Relaxed structures from a DFT study of AlEt3 adsorbed on amorphous SiO2 with 4.1 OH per nm²

They can include metastable forms and reference structures, such as a clean host or a free molecule. Learned potentials proposed many of the starting structures, and made any amorphous part.

A slab (AlC6H27O60Si29), relaxed in r2SCAN+rVV10 with the first 34 atoms held:
123
Lattice="12.0481 0 0 -0.1842 12.0409 0 0 0 32" pbc="T T F"
H 6.495 8.504 5
H 1.397 2.37 5.221
H 5.891 4.253 5.189
H 11.44 11.547 5.236
O 0.269 11.591 5.618
O 0.771 2.226 5.933
O 8.161 3.645 6.092
H 10.633 4.226 6.212
Si 6.606 3.958 6.436
Si 6.571 8.685 6.449
Si 0.771 0.764 6.654
O 7.192 10.182 6.744
H 2.94 4.14 6.884
Si 9.444 3.98 7.027
O 5.941 2.668 7.147
O 7.549 7.546 7.092
O 5.076 8.57 7.086
O 2.237 0.405 7.21
O 6.488 5.182 7.481
O 9.145 0.083 7.704
O 11.695 0.874 7.784
O 9.067 5.368 7.81
O 3.884 10.753 7.875
O 9.703 2.679 7.951
Si 7.654 6.183 7.968
Si 7.948 10.878 8
Si 3.326 0.06 8.346
Si 10.2 1.178 8.301
Si 4.285 9.267 8.312
O 8.806 9.659 8.647
O 2.967 8.441 8.835
O 6.863 11.426 9.101
O 5.329 9.28 9.562
O 2.308 11.819 9.685
Si 3.011 4.297 8.329
O 3.021 5.894 8.461
O 4.472 1.161 8.658
Si 5.359 2.515 8.66
O 4.378 3.744 8.987
O 1.8 3.601 9.152
O 7.308 6.465 9.516
Si 2.856 7.021 9.572
O 6.536 2.623 9.776
O 10.351 1.099 9.901
Si 9.178 9.478 10.225
O 1.413 6.793 10.277
O 10.653 10.023 10.508
O 11.732 3.286 10.553
O 4.134 7.036 10.585
O 9.043 3.181 10.73
Si 1.299 3.319 10.67
Si 7.099 11.515 10.699
O 8.997 7.969 10.752
Si 10.453 2.372 10.915
Si 4.979 8.394 10.922
O 7.955 0.88 11.042
Si 7.608 2.459 10.979
Si 7.669 7.059 10.966
Si 1.995 0.29 11.133
O 8.137 10.354 11.119
O 1.955 1.922 11.21
O 0.313 11.81 11.36
O 6.413 7.946 11.53
O 1.708 4.581 11.639
Si 1.181 6.124 11.741
O 5.846 11.36 11.716
Si 11.395 10.617 11.816
O 4.015 9.258 11.887
O 7.987 5.896 12.02
O 11.712 6.14 12.326
O 2.744 11.61 12.25
O 10.734 1.823 12.396
O 0.21 9.363 12.365
O 7.08 2.833 12.46
O 1.934 7.196 12.722
O 10.318 11.26 12.865
Si 3.358 10.283 12.958
H 7.879 10.338 13.273
O 9.374 4.165 13.45
Si 1.136 8.481 13.362
Si 5.878 11.427 13.355
Si 10.25 0.732 13.476
Si 8.613 5.596 13.48
O 8.689 1.021 13.779
Si 7.358 1.974 13.838
O 6.159 0.874 13.898
Si 11.287 6.504 13.871
O 9.693 6.766 13.856
O 2.274 9.5 13.882
O 7.134 10.471 13.882
O 4.542 10.765 13.939
H 10.076 4.037 14.102
O 0.086 7.798 14.404
O 7.45 5.495 14.603
H 6.174 7.855 14.675
H 9.721 9.199 14.736
O 11.16 0.964 14.79
O 11.631 5.208 14.798
H 6.955 6.274 14.908
H 7.259 3.831 15.086
O 7.279 2.86 15.159
H 10.929 0.492 15.593
H -0.019 5.344 15.66
C 6.274 8.16 15.732
C 9.362 9.529 15.718
Al 7.399 9.806 15.755
H 4.288 9.054 15.904
H 9.863 10.492 15.894
H 4.302 7.332 16.28
H 6.845 7.384 16.262
C 4.878 8.259 16.363
H 5.922 11.837 16.437
H 8.494 0.726 16.47
H 9.412 7.535 16.605
H 10.923 8.42 16.815
C 9.834 8.529 16.784
C 6.753 11.285 16.895
C 8.03 0.232 17.328
H 4.953 8.498 17.426
H 9.516 8.825 17.788
H 6.307 10.832 17.791
H 8.645 11.764 17.876
H 7.652 1.031 17.973

A slab (AlC6H27O60Si29), relaxed in r2SCAN+rVV10 with the first 34 atoms held:
123
Lattice="12.0481 0 0 -0.1842 12.0409 0 0 0 32" pbc="T T F"
H 6.495 8.504 5
H 1.397 2.37 5.221
H 5.891 4.253 5.189
H 11.44 11.547 5.236
O 0.269 11.591 5.618
O 0.771 2.226 5.933
O 8.161 3.645 6.092
H 10.633 4.226 6.212
Si 6.606 3.958 6.436
Si 6.571 8.685 6.449
Si 0.771 0.764 6.654
O 7.192 10.182 6.744
H 2.94 4.14 6.884
Si 9.444 3.98 7.027
O 5.941 2.668 7.147
O 7.549 7.546 7.092
O 5.076 8.57 7.086
O 2.237 0.405 7.21
O 6.488 5.182 7.481
O 9.145 0.083 7.704
O 11.695 0.874 7.784
O 9.067 5.368 7.81
O 3.884 10.753 7.875
O 9.703 2.679 7.951
Si 7.654 6.183 7.968
Si 7.948 10.878 8
Si 3.326 0.06 8.346
Si 10.2 1.178 8.301
Si 4.285 9.267 8.312
O 8.806 9.659 8.647
O 2.967 8.441 8.835
O 6.863 11.426 9.101
O 5.329 9.28 9.562
O 2.308 11.819 9.685
Si 3.013 4.297 8.332
O 3.007 5.892 8.465
O 4.472 1.165 8.66
Si 5.364 2.516 8.666
O 4.386 3.749 8.987
O 1.81 3.593 9.162
O 7.316 6.421 9.533
Si 2.848 7.022 9.578
O 6.536 2.624 9.798
O 10.347 1.086 9.902
Si 9.203 9.469 10.212
O 1.408 6.788 10.292
O 10.694 9.982 10.489
O 11.736 3.264 10.557
O 4.134 7.032 10.579
Si 1.304 3.309 10.678
O 8.998 7.957 10.714
Si 7.108 11.484 10.704
O 9.056 3.173 10.767
Si 10.462 2.348 10.922
Si 4.959 8.405 10.914
Si 7.62 2.439 10.99
Si 7.65 7.085 10.961
Si 2.016 0.281 11.145
O 7.951 0.861 11.056
O 8.189 10.364 11.099
O 1.958 1.914 11.221
O 0.339 11.781 11.372
O 6.407 8.001 11.492
O 1.691 4.573 11.653
O 5.867 11.302 11.723
Si 1.179 6.123 11.76
Si 11.43 10.569 11.803
O 3.968 9.259 11.854
O 7.928 6.037 12.155
O 2.775 11.626 12.267
O 10.723 1.81 12.412
O 11.716 6.141 12.371
O 0.233 9.313 12.361
O 7.146 2.788 12.504
O 1.964 7.176 12.73
O 10.349 11.216 12.846
Si 3.375 10.282 12.963
Si 1.177 8.464 13.376
Si 5.962 11.262 13.375
Si 10.323 0.671 13.49
H 8.027 10.384 13.472
Si 8.242 6.439 13.708
O 9.697 7.173 13.736
Si 7.393 1.846 13.818
O 6.244 0.734 13.911
O 8.777 0.999 13.857
Si 11.2 6.624 13.856
O 2.287 9.507 13.887
O 7.15 10.26 13.855
O 4.582 10.68 13.942
H 7.03 8.295 14.192
O 7.111 7.348 14.379
O 0.151 7.777 14.435
O 8.386 5.05 14.563
O 11.271 0.705 14.786
H 7.577 3.774 14.925
O 11.116 5.362 14.885
H 9.25 4.955 15.002
O 7.265 2.835 15.107
H 11.877 5.084 15.398
H 11.053 1.288 15.519
H 10.011 3.018 15.821
H 5.561 4.999 15.873
H 6.632 11.492 16.325
H 4.997 1.293 16.387
H 9.153 0.882 16.924
C 10.084 2.843 16.904
C 5.476 4.944 16.963
Al 7.145 2.501 17.074
H 11.117 2.521 17.112
C 5.717 1.139 17.202
H 4.603 4.322 17.179
H 5.188 10.998 17.198
C 6.01 11.72 17.197
H 5.246 5.958 17.305
C 9.008 1.866 17.391
H 9.978 3.825 17.374
H 7.591 5.035 17.394
C 6.746 4.366 17.606
H 5.138 1.321 18.117
H 6.63 11.505 18.071
H 9.156 1.685 18.463
H 6.639 4.4 18.698

A slab (AlC6H27O60Si29), relaxed in r2SCAN+rVV10 with the first 34 atoms held:
123
Lattice="12.0481 0 0 -0.1842 12.0409 0 0 0 32" pbc="T T F"
H 6.495 8.504 5
H 1.397 2.37 5.221
H 5.891 4.253 5.189
H 11.44 11.547 5.236
O 0.269 11.591 5.618
O 0.771 2.226 5.933
O 8.161 3.645 6.092
H 10.633 4.226 6.212
Si 6.606 3.958 6.436
Si 6.571 8.685 6.449
Si 0.771 0.764 6.654
O 7.192 10.182 6.744
H 2.94 4.14 6.884
Si 9.444 3.98 7.027
O 5.941 2.668 7.147
O 7.549 7.546 7.092
O 5.076 8.57 7.086
O 2.237 0.405 7.21
O 6.488 5.182 7.481
O 9.145 0.083 7.704
O 11.695 0.874 7.784
O 9.067 5.368 7.81
O 3.884 10.753 7.875
O 9.703 2.679 7.951
Si 7.654 6.183 7.968
Si 7.948 10.878 8
Si 3.326 0.06 8.346
Si 10.2 1.178 8.301
Si 4.285 9.267 8.312
O 8.806 9.659 8.647
O 2.967 8.441 8.835
O 6.863 11.426 9.101
O 5.329 9.28 9.562
O 2.308 11.819 9.685
Si 3.013 4.297 8.332
O 3.004 5.892 8.466
O 4.471 1.165 8.661
Si 5.363 2.517 8.665
O 4.386 3.75 8.987
O 1.81 3.591 9.16
O 7.317 6.419 9.534
Si 2.846 7.022 9.578
O 6.537 2.627 9.794
O 10.349 1.089 9.903
Si 9.202 9.471 10.213
O 1.406 6.789 10.293
O 10.691 9.984 10.496
O 11.737 3.269 10.554
O 4.133 7.032 10.579
Si 1.305 3.31 10.676
O 8.998 7.958 10.713
Si 7.109 11.486 10.705
O 9.056 3.177 10.767
Si 10.463 2.353 10.919
Si 4.959 8.404 10.914
O 7.953 0.864 11.05
Si 7.62 2.44 10.986
Si 7.651 7.085 10.961
Si 2.015 0.281 11.144
O 8.189 10.365 11.1
O 1.956 1.914 11.221
O 0.34 11.778 11.373
O 6.407 8.001 11.491
O 1.695 4.573 11.65
O 5.871 11.309 11.729
Si 1.182 6.121 11.761
Si 11.43 10.57 11.809
O 3.97 9.26 11.854
O 7.931 6.043 12.16
O 2.775 11.626 12.267
O 10.727 1.818 12.41
O 11.721 6.133 12.378
O 0.23 9.312 12.369
O 7.139 2.788 12.498
O 1.967 7.177 12.729
O 10.358 11.224 12.86
Si 3.375 10.282 12.963
Si 1.179 8.462 13.378
Si 5.959 11.272 13.381
Si 10.321 0.683 13.489
H 8.039 10.434 13.559
Si 8.245 6.457 13.711
O 9.707 7.176 13.739
O 8.768 0.998 13.837
Si 7.387 1.851 13.815
O 6.234 0.744 13.92
Si 11.206 6.617 13.862
O 2.288 9.507 13.888
O 7.143 10.273 13.876
O 4.58 10.683 13.943
H 7.043 8.324 14.184
O 7.12 7.377 14.375
O 0.159 7.769 14.44
O 8.38 5.075 14.582
O 11.247 0.74 14.801
H 7.606 3.793 14.884
O 11.114 5.356 14.892
H 9.242 4.983 15.026
O 7.284 2.858 15.09
H 4.445 3.411 15.249
H 11.873 5.073 15.405
H 10.988 1.312 15.531
H 9.938 2.989 15.935
C 4.183 3.514 16.308
H 8.093 11.922 16.258
H 3.345 4.221 16.358
H 5.79 0.487 16.609
H 3.802 2.541 16.631
H 5.705 4.96 16.832
Al 6.936 2.729 17.047
C 9.948 2.861 17.028
C 5.389 3.956 17.149
H 10.008 1.786 17.231
C 7.576 11.865 17.222
C 6.579 0.801 17.305
H 10.881 3.308 17.39
H 7.278 10.819 17.354
H 8.692 4.55 17.52
C 8.687 3.461 17.668
H 8.508 0.04 17.99
H 5.073 4.082 18.193
H 6.113 0.701 18.296
H 8.76 3.335 18.755

A slab (AlC6H27O60Si29), relaxed in r2SCAN+rVV10 with the first 34 atoms held:
123
Lattice="12.0481 0 0 -0.1842 12.0409 0 0 0 32" pbc="T T F"
H 6.495 8.504 5
H 1.397 2.37 5.221
H 5.891 4.253 5.189
H 11.44 11.547 5.236
O 0.269 11.591 5.618
O 0.771 2.226 5.933
O 8.161 3.645 6.092
H 10.633 4.226 6.212
Si 6.606 3.958 6.436
Si 6.571 8.685 6.449
Si 0.771 0.764 6.654
O 7.192 10.182 6.744
H 2.94 4.14 6.884
Si 9.444 3.98 7.027
O 5.941 2.668 7.147
O 7.549 7.546 7.092
O 5.076 8.57 7.086
O 2.237 0.405 7.21
O 6.488 5.182 7.481
O 9.145 0.083 7.704
O 11.695 0.874 7.784
O 9.067 5.368 7.81
O 3.884 10.753 7.875
O 9.703 2.679 7.951
Si 7.654 6.183 7.968
Si 7.948 10.878 8
Si 3.326 0.06 8.346
Si 10.2 1.178 8.301
Si 4.285 9.267 8.312
O 8.806 9.659 8.647
O 2.967 8.441 8.835
O 6.863 11.426 9.101
O 5.329 9.28 9.562
O 2.308 11.819 9.685
Si 3.013 4.297 8.332
O 3.004 5.892 8.467
O 4.472 1.165 8.661
Si 5.364 2.517 8.666
O 4.386 3.75 8.987
O 1.811 3.591 9.16
O 7.315 6.42 9.533
Si 2.847 7.023 9.579
O 6.535 2.628 9.8
O 10.348 1.087 9.902
Si 9.203 9.468 10.212
O 1.408 6.79 10.295
O 10.696 9.977 10.486
O 11.735 3.269 10.552
O 4.134 7.032 10.58
Si 1.302 3.309 10.675
O 8.998 7.956 10.713
Si 7.111 11.485 10.706
O 9.056 3.175 10.773
Si 10.464 2.35 10.92
Si 4.959 8.405 10.914
O 7.952 0.863 11.05
Si 7.619 2.44 10.992
Si 7.649 7.085 10.961
Si 2.015 0.281 11.144
O 8.193 10.365 11.099
O 1.954 1.914 11.221
O 0.34 11.776 11.368
O 6.407 8.002 11.491
O 1.691 4.571 11.652
O 5.875 11.306 11.733
Si 1.179 6.121 11.762
Si 11.435 10.562 11.799
O 3.968 9.261 11.852
O 7.925 6.04 12.158
O 2.774 11.627 12.268
O 10.737 1.81 12.407
O 11.717 6.139 12.373
O 0.239 9.306 12.355
O 7.145 2.783 12.508
O 1.967 7.17 12.735
O 10.36 11.21 12.847
Si 3.374 10.283 12.962
Si 1.18 8.461 13.376
Si 5.963 11.268 13.386
Si 10.332 0.668 13.48
H 8.038 10.419 13.55
Si 8.238 6.451 13.709
O 9.697 7.178 13.732
O 8.78 0.985 13.828
Si 7.402 1.841 13.821
O 6.243 0.739 13.927
Si 11.199 6.624 13.857
O 2.288 9.506 13.887
O 7.145 10.266 13.88
O 4.58 10.682 13.941
H 7.035 8.316 14.187
O 7.111 7.368 14.375
O 0.151 7.777 14.435
O 8.376 5.068 14.576
O 11.267 0.709 14.785
H 7.597 3.78 14.915
O 11.11 5.363 14.886
H 9.237 4.977 15.021
O 7.308 2.835 15.11
H 11.855 5.102 15.429
H 11.042 1.307 15.506
H 10.143 2.998 15.888
H 5.367 4.744 15.856
H 8.023 0.126 16.31
H 5.26 11.973 16.384
C 10.162 2.932 16.985
C 5.33 4.733 16.95
C 7.419 0.504 17.148
Al 7.228 2.478 17.069
H 4.675 2.677 17.143
H 4.382 5.202 17.235
H 6.073 10.67 17.245
C 5.921 11.754 17.227
H 10.289 1.877 17.256
H 11.071 3.452 17.316
H 6.126 5.4 17.294
H 8.777 4.556 17.358
C 5.493 3.311 17.509
C 8.867 3.486 17.591
H 8.027 0.268 18.033
H 5.36 12.014 18.129
H 5.363 3.335 18.599
H 8.954 3.453 18.684

A slab (AlC6H27O60Si29), relaxed in r2SCAN+rVV10 with the first 34 atoms held:
123
Lattice="12.0481 0 0 -0.1842 12.0409 0 0 0 32" pbc="T T F"
H 6.495 8.504 5
H 1.397 2.37 5.221
H 5.891 4.253 5.189
H 11.44 11.547 5.236
O 0.269 11.591 5.618
O 0.771 2.226 5.933
O 8.161 3.645 6.092
H 10.633 4.226 6.212
Si 6.606 3.958 6.436
Si 6.571 8.685 6.449
Si 0.771 0.764 6.654
O 7.192 10.182 6.744
H 2.94 4.14 6.884
Si 9.444 3.98 7.027
O 5.941 2.668 7.147
O 7.549 7.546 7.092
O 5.076 8.57 7.086
O 2.237 0.405 7.21
O 6.488 5.182 7.481
O 9.145 0.083 7.704
O 11.695 0.874 7.784
O 9.067 5.368 7.81
O 3.884 10.753 7.875
O 9.703 2.679 7.951
Si 7.654 6.183 7.968
Si 7.948 10.878 8
Si 3.326 0.06 8.346
Si 10.2 1.178 8.301
Si 4.285 9.267 8.312
O 8.806 9.659 8.647
O 2.967 8.441 8.835
O 6.863 11.426 9.101
O 5.329 9.28 9.562
O 2.308 11.819 9.685
Si 2.94 4.266 8.34
O 2.988 5.866 8.452
Si 5.32 2.52 8.621
O 4.474 1.149 8.652
O 4.303 3.703 9.002
O 1.71 3.563 9.159
O 7.37 6.443 9.547
O 6.599 2.671 9.575
Si 2.894 7.007 9.561
O 10.264 1.099 9.925
Si 9.266 9.538 10.206
O 1.497 6.734 10.331
O 10.82 9.854 10.438
O 4.204 7.016 10.533
Si 1.273 3.218 10.696
Si 7.155 11.58 10.708
O 11.703 3.13 10.755
O 8.989 3.252 10.754
O 8.992 8.057 10.769
Si 7.499 2.607 10.893
Si 5.002 8.394 10.904
Si 10.319 2.323 11.006
Si 7.707 7.105 10.978
O 7.763 1.029 11.15
O 8.385 10.595 11.059
Si 2.019 0.223 11.152
O 1.967 1.848 11.229
O 0.357 11.686 11.38
O 6.441 7.998 11.52
O 1.763 4.455 11.647
Si 11.705 10.265 11.733
O 5.917 11.248 11.698
Si 1.304 6.004 11.76
O 0.772 9.083 11.935
O 4.025 9.208 11.886
O 6.683 3.258 12.119
O 8.048 6.083 12.176
O 11.823 6.066 12.318
O 2.799 11.578 12.262
O 10.266 1.81 12.543
O 2.15 6.942 12.808
Si 3.459 10.272 12.965
H 10.412 11.639 13.098
Si 1.411 8.344 13.235
H 9.042 9.446 13.305
C 10.831 10.655 13.317
Si 5.851 11.688 13.29
O 5.658 1.206 13.433
Si 6.524 2.567 13.587
H 6.989 8.215 13.633
H 1.091 1.252 13.827
Si 8.291 6.387 13.767
Si 11.449 6.478 13.856
O 2.411 9.428 13.894
O 4.658 10.783 13.902
O 8.024 2.118 14.032
Si 9.64 2.105 14.028
O 9.881 6.642 14
C 9.802 9.778 14.007
H 11.709 10.828 13.98
O 7.22 11.294 14.035
O 0.213 7.854 14.225
O 7.42 7.644 14.273
O 10.026 3.604 14.519
H 10.253 8.914 14.471
H 7.743 11.982 14.459
O 5.757 3.494 14.644
H 10.913 3.937 14.74
O 7.881 5.139 14.709
H 8.635 4.525 14.841
H 9.277 10.329 14.783
C 1.104 1.312 14.924
H 6.282 4.278 14.88
O 11.965 5.318 14.897
O 10.098 0.969 15.045
H 3.294 1.48 14.986
H 0.922 2.378 15.129
H 0.815 5.387 15.229
H 2.509 11.898 15.302
C 2.486 0.917 15.46
Al 11.601 0.318 15.59
H 0.532 9.429 16.241
H 2.557 1.087 16.537
H 10.399 10.51 16.975
C 11.349 11.052 17.031
C 0.472 10.065 17.126
H 1.431 10.578 17.216
H 0.377 9.402 17.991
H 11.283 11.63 17.965

A slab (H12O60Si29), relaxed in r2SCAN+rVV10 with the first 34 atoms held:
101
Lattice="12.0481 0 0 -0.1842 12.0409 0 0 0 28" pbc="T T F"
H 6.495 8.504 5
H 1.397 2.37 5.221
H 5.891 4.253 5.189
H 11.44 11.547 5.236
O 0.269 11.591 5.618
O 0.771 2.226 5.933
O 8.161 3.645 6.092
H 10.633 4.226 6.212
Si 6.606 3.958 6.436
Si 6.571 8.685 6.449
Si 0.771 0.764 6.654
O 7.192 10.182 6.744
H 2.94 4.14 6.884
Si 9.444 3.98 7.027
O 5.941 2.668 7.147
O 7.549 7.546 7.092
O 5.076 8.57 7.086
O 2.237 0.405 7.21
O 6.488 5.182 7.481
O 9.145 0.083 7.704
O 11.695 0.874 7.784
O 9.067 5.368 7.81
O 3.884 10.753 7.875
O 9.703 2.679 7.951
Si 7.654 6.183 7.968
Si 7.948 10.878 8
Si 3.326 0.06 8.346
Si 10.2 1.178 8.301
Si 4.285 9.267 8.312
O 8.806 9.659 8.647
O 2.967 8.441 8.835
O 6.863 11.426 9.101
O 5.329 9.28 9.562
O 2.308 11.819 9.685
Si 3.015 4.297 8.329
O 3.024 5.894 8.459
O 4.47 1.162 8.656
Si 5.362 2.512 8.663
O 4.381 3.743 8.989
O 1.801 3.61 9.156
O 7.309 6.461 9.517
Si 2.858 7.021 9.57
O 6.534 2.614 9.785
O 10.35 1.101 9.902
Si 9.18 9.481 10.222
O 1.41 6.793 10.271
O 11.723 3.292 10.546
O 10.655 10.028 10.509
O 4.133 7.033 10.584
Si 1.291 3.319 10.668
O 9.003 7.968 10.745
Si 7.088 11.501 10.708
O 9.032 3.176 10.754
Si 10.447 2.374 10.913
Si 4.975 8.398 10.921
Si 7.599 2.438 10.996
Si 7.669 7.069 10.961
Si 2 0.29 11.135
O 7.958 0.864 11.051
O 8.142 10.35 11.107
O 1.949 1.925 11.21
O 0.316 11.813 11.362
O 6.406 7.939 11.528
O 1.688 4.582 11.648
Si 1.17 6.131 11.733
O 5.839 11.344 11.72
Si 11.395 10.622 11.816
O 3.994 9.253 11.874
O 7.991 5.913 12.027
O 11.704 6.157 12.329
O 2.745 11.616 12.257
O 10.743 1.833 12.394
O 0.205 9.361 12.362
O 7.063 2.799 12.477
O 1.931 7.189 12.723
O 10.331 11.266 12.881
Si 3.372 10.288 12.959
H 7.93 10.305 13.331
Si 1.139 8.486 13.355
Si 5.943 11.327 13.38
Si 10.266 0.745 13.48
Si 8.58 5.632 13.502
O 9.284 4.176 13.56
O 8.725 1.053 13.83
O 6.201 0.791 13.924
Si 7.344 1.934 13.855
Si 11.28 6.514 13.879
O 9.689 6.769 13.891
O 2.275 9.502 13.876
O 7.136 10.356 13.873
O 4.555 10.729 13.944
H 10.048 4.089 14.146
O 0.092 7.801 14.404
O 7.372 5.614 14.595
H 6.7 6.299 14.574
O 11.215 0.973 14.774
O 11.534 5.231 14.854
H 7.205 3.805 15.079
H 0.372 5.008 15.142
O 7.198 2.841 15.166
H 10.957 0.579 15.608

The free adsorbate (AlC6H15), relaxed in r2SCAN+rVV10:
22
AlC6H15
Al -0.084 -0.157 -0.375
C 0.382 2.521 0.828
C -0.641 1.385 0.707
H 0.029 3.337 1.465
H 1.327 2.17 1.248
H 0.617 2.955 -0.147
H -1.591 1.771 0.317
H -0.902 1.012 1.708
C 2.631 -0.791 0.405
C 1.816 -0.356 -0.83
H 2.304 -1.763 0.785
H 3.699 -0.88 0.188
H 2.533 -0.078 1.228
H 2.218 0.594 -1.202
H 1.963 -1.08 -1.637
C -2.842 -1.289 -0.434
C -1.394 -1.532 -0.875
H -2.92 -1.177 0.65
H -3.246 -0.373 -0.871
H -3.511 -2.105 -0.722
H -1.35 -1.673 -1.963
H -1.036 -2.491 -0.474
